Relaxed structures from a DFT study of gaseous AlCl2(NCO); name: dichloro(isocyanato)aluminium

They can include metastable forms and fragments. An ion may have rearranged or come apart. Learned potentials proposed many of the starting structures.

The neutral form of AlCl2(NCO) (1 Al, 1 C, 2 Cl, 1 N and 1 O atoms, singlet), relaxed in ωB97X-D3(BJ):
6
pbc="F F F"
Al 0.648 0.714 -0.574
Cl 0.03 2.666 -0.855
Cl 2.462 0.081 -1.334
O -1.726 -1.9 1.524
C -1.053 -1.161 0.927
N -0.361 -0.4 0.313

The cation of AlCl2(NCO) (1 Al, 1 C, 2 Cl, 1 N and 1 O atoms, charge +1, doublet), relaxed in ωB97X-D3(BJ):
6
pbc="F F F"
Al 0.572 1.007 -0.668
Cl -0.634 2.624 -0.52
Cl 2.31 0.33 -1.453
O -1.258 -2.208 1.457
C -0.76 -1.34 0.893
N -0.229 -0.413 0.291

The anion of AlCl2(NCO) (1 Al, 1 C, 2 Cl, 1 N and 1 O atoms, charge -1, doublet), relaxed in ωB97X-D3(BJ):
6
pbc="F F F"
Al -0.015 0.756 -1.067
Cl 0.495 -0.696 -2.622
Cl 1.728 2.032 -0.719
O -1.182 -1.191 2.453
C -0.74 -0.694 1.467
N -0.285 -0.207 0.488
